Relaxed structures: Fm-3m K2Te(111) on R-3c Cr2O3(0001)

3 cells of K2Te(111) on 4 of Cr2O3(0001), with [1-21] along [1-210]; the film is strained by −0.7% and −0.7% in the plane and +0.8% along its normal. The learned potential PET-MAD placed the film on the substrate, for up to three pairs of terminations. DFT then relaxed up to 6 Å on each side of the interface, with the rest of the substrate held and the rest of the film rigid, and the same atoms of each slab alone.

The interface (64 Cr, 24 K, 96 O and 12 Te atoms), relaxed in r2SCAN+rVV10:
196
Lattice="9.886 0 0 -4.943 8.5616 0 0 0 48" pbc="T T F"
Cr -0.002 2.854 6.684
Cr 4.941 2.854 6.684
Cr -2.473 7.135 6.684
Cr 2.47 7.135 6.684
O 1.537 0.067 6.843
O 6.48 0.067 6.843
O 4.116 1.299 6.843
O 9.059 1.299 6.843
O 1.758 2.915 6.842
O 6.701 2.915 6.842
O -0.935 4.348 6.843
O 4.008 4.348 6.843
O 1.644 5.579 6.843
O 6.587 5.579 6.843
O -0.713 7.196 6.842
O 4.23 7.196 6.842
Cr 2.471 1.427 7.752
Cr 7.414 1.427 7.752
Cr -0.001 5.707 7.752
Cr 4.942 5.707 7.752
Cr -0.001 0 8.099
Cr 4.942 0 8.099
Cr -2.472 4.281 8.099
Cr 2.471 4.281 8.099
O 3.24 0.105 9.099
O 8.183 0.105 9.099
O 0.944 1.421 9.1
O 5.887 1.421 9.1
O 3.231 2.754 9.1
O 8.174 2.754 9.1
O 0.768 4.386 9.099
O 5.712 4.386 9.099
O -1.528 5.701 9.1
O 3.415 5.701 9.1
O 0.759 7.035 9.1
O 5.702 7.035 9.1
Cr -0.001 2.854 9.951
Cr 4.942 2.854 9.951
Cr -2.472 7.135 9.951
Cr 2.471 7.135 9.951
Cr 2.471 1.427 10.529
Cr 7.414 1.427 10.529
Cr 0 5.708 10.529
Cr 4.943 5.708 10.529
O -0.76 1.537 11.369
O 4.183 1.537 11.369
O 1.521 2.854 11.369
O 6.464 2.854 11.369
O -0.76 4.171 11.369
O 4.183 4.171 11.369
O -3.232 5.818 11.369
O 1.711 5.818 11.369
O -0.951 7.135 11.369
O 3.992 7.135 11.369
O -3.232 8.451 11.369
O 1.711 8.451 11.369
Cr 0 0 12.318
Cr 4.943 0 12.318
Cr -2.472 4.281 12.318
Cr 2.472 4.281 12.318
Cr 0 2.854 12.692
Cr 4.943 2.854 12.692
Cr -2.471 7.135 12.692
Cr 2.471 7.135 12.692
O 3.423 0 13.64
O 8.366 0 13.64
O 0.76 1.317 13.64
O 5.703 1.317 13.64
O -1.711 2.964 13.64
O 3.232 2.964 13.64
O 0.951 4.281 13.64
O 5.894 4.281 13.64
O -1.711 5.598 13.64
O 3.232 5.598 13.64
O -4.183 7.245 13.64
O 0.76 7.245 13.64
Cr 2.472 1.427 14.589
Cr 7.415 1.427 14.589
Cr 0 5.708 14.589
Cr 4.943 5.708 14.589
Cr 0 0 14.963
Cr 4.943 0 14.963
Cr -2.472 4.281 14.963
Cr 2.472 4.281 14.963
O 1.711 0.11 15.911
O 6.654 0.11 15.911
O 3.992 1.427 15.911
O 8.935 1.427 15.911
O 1.711 2.744 15.911
O 6.654 2.744 15.911
O -0.76 4.391 15.911
O 4.183 4.391 15.911
O 1.521 5.708 15.911
O 6.463 5.708 15.911
O -0.76 7.024 15.911
O 4.183 7.024 15.911
Cr 0 2.854 16.86
Cr 4.943 2.854 16.86
Cr -2.471 7.135 16.86
Cr 2.471 7.135 16.86
Cr 2.472 1.427 17.234
Cr 7.415 1.427 17.234
Cr 0 5.708 17.234
Cr 4.943 5.708 17.234
O 0.76 1.537 18.182
O 5.703 1.537 18.182
O -1.52 2.854 18.182
O 3.423 2.854 18.182
O 0.76 4.171 18.182
O 5.703 4.171 18.182
O -1.711 5.818 18.182
O 3.232 5.818 18.182
O -3.992 7.135 18.182
O 0.951 7.135 18.182
O -1.711 8.451 18.182
O 3.232 8.451 18.182
Cr 2.45 4.277 19.149
Cr 0.018 8.546 19.144
Cr 4.942 8.56 19.133
Cr -2.466 4.303 19.156
Cr 4.944 2.857 19.392
Cr 0.002 2.849 19.512
Cr -2.477 7.13 19.512
Cr 2.476 7.141 19.511
O 1.538 0.009 20.426
O 9.108 1.328 20.437
O -0.942 4.29 20.438
O 1.692 5.605 20.433
O -0.75 7.223 20.423
O 4.184 7.216 20.434
O 6.489 0.009 20.472
O 4.173 1.401 20.511
O 6.593 2.913 20.527
O 1.707 2.955 20.473
O 4.074 4.257 20.524
O 6.644 5.607 20.485
Cr 2.418 1.397 21.542
Cr -0.005 5.704 21.485
Cr 7.476 1.401 21.575
Cr 4.944 5.771 21.58
Cr -0.01 8.53 21.734
Cr 4.944 8.553 21.691
Cr 4.951 2.866 21.838
Cr -2.435 4.28 21.773
Cr 2.454 4.322 21.756
O 8.284 0.087 22.744
O 0.896 1.322 22.732
O 5.836 1.435 22.7
O -1.585 2.811 22.72
O 3.264 2.802 22.686
O 5.728 4.337 22.725
O 0.818 4.411 22.725
O -1.529 5.644 22.734
O 3.302 5.784 22.714
O 0.687 7.063 22.722
O 5.669 7.128 22.75
O -1.709 8.537 22.656
Cr 0.19 2.848 23.4
Cr -2.524 7.005 23.408
Cr 2.348 7.275 23.401
K 4.006 1.282 24.644
K 3.93 4.769 25.021
K 7.149 2.833 25.057
K 0.022 5.61 25.077
K 4.859 8.521 25.1
Te 1.225 2.76 25.994
Te -3.004 6.163 25.99
Te 1.763 8.125 25.997
K 3.39 0.149 27.594
K 6.598 0.037 29.648
K 1.654 2.891 29.648
K -3.289 5.744 29.648
Te 3.304 0.037 30.834
Te -1.639 2.891 30.834
Te 3.304 5.744 30.834
K 0.007 0.036 32.02
K 4.95 2.89 32.02
K 0.007 5.744 32.02
K 3.302 0.037 34.378
K -1.641 2.891 34.378
K 3.302 5.744 34.378
Te 0.008 0.037 35.564
Te 4.951 2.891 35.564
Te 0.008 5.744 35.564
K 6.598 0.036 36.75
K 1.655 2.89 36.75
K -3.288 5.744 36.75
K 0.014 0.038 39.077
K 4.957 2.892 39.077
K 0.014 5.746 39.077
Te 6.602 0.036 40.306
Te 1.659 2.889 40.306
Te -3.284 5.743 40.306
K 3.306 0.033 41.423
K -1.637 2.887 41.423
K 3.306 5.741 41.423

The strained slab of Fm-3m K2Te(111) alone (24 K and 12 Te atoms), relaxed in r2SCAN+rVV10:
36
Lattice="9.886 0 0 -4.943 8.5616 0 0 0 30.24" pbc="T T F"
K 9.86 0.03 6.908
K 4.915 2.883 6.918
K -0.025 5.736 6.9
Te 6.566 0.027 8.025
Te 1.621 2.882 8.028
Te 6.567 5.736 8.026
K 3.27 5.734 9.25
K 3.273 0.022 9.25
K 8.215 2.877 9.252
K 6.559 0.016 11.565
K 1.616 2.87 11.565
K 6.559 5.724 11.565
Te 3.265 0.016 12.751
Te 8.208 2.87 12.751
Te 3.265 5.724 12.751
K 9.855 0.016 13.937
K 4.912 2.87 13.937
K -0.031 5.723 13.937
K 3.264 0.016 16.295
K 8.207 2.87 16.295
K 3.264 5.724 16.295
Te 9.856 0.016 17.481
Te 4.913 2.87 17.481
Te -0.03 5.724 17.481
K 6.56 0.016 18.667
K 1.617 2.87 18.667
K 6.56 5.723 18.667
K 9.862 0.018 20.994
K 4.919 2.872 20.994
K -0.024 5.726 20.994
Te 6.563 0.015 22.223
Te 1.62 2.869 22.223
Te 6.563 5.723 22.223
K 3.267 0.013 23.34
K 8.21 2.867 23.34
K 3.267 5.721 23.34
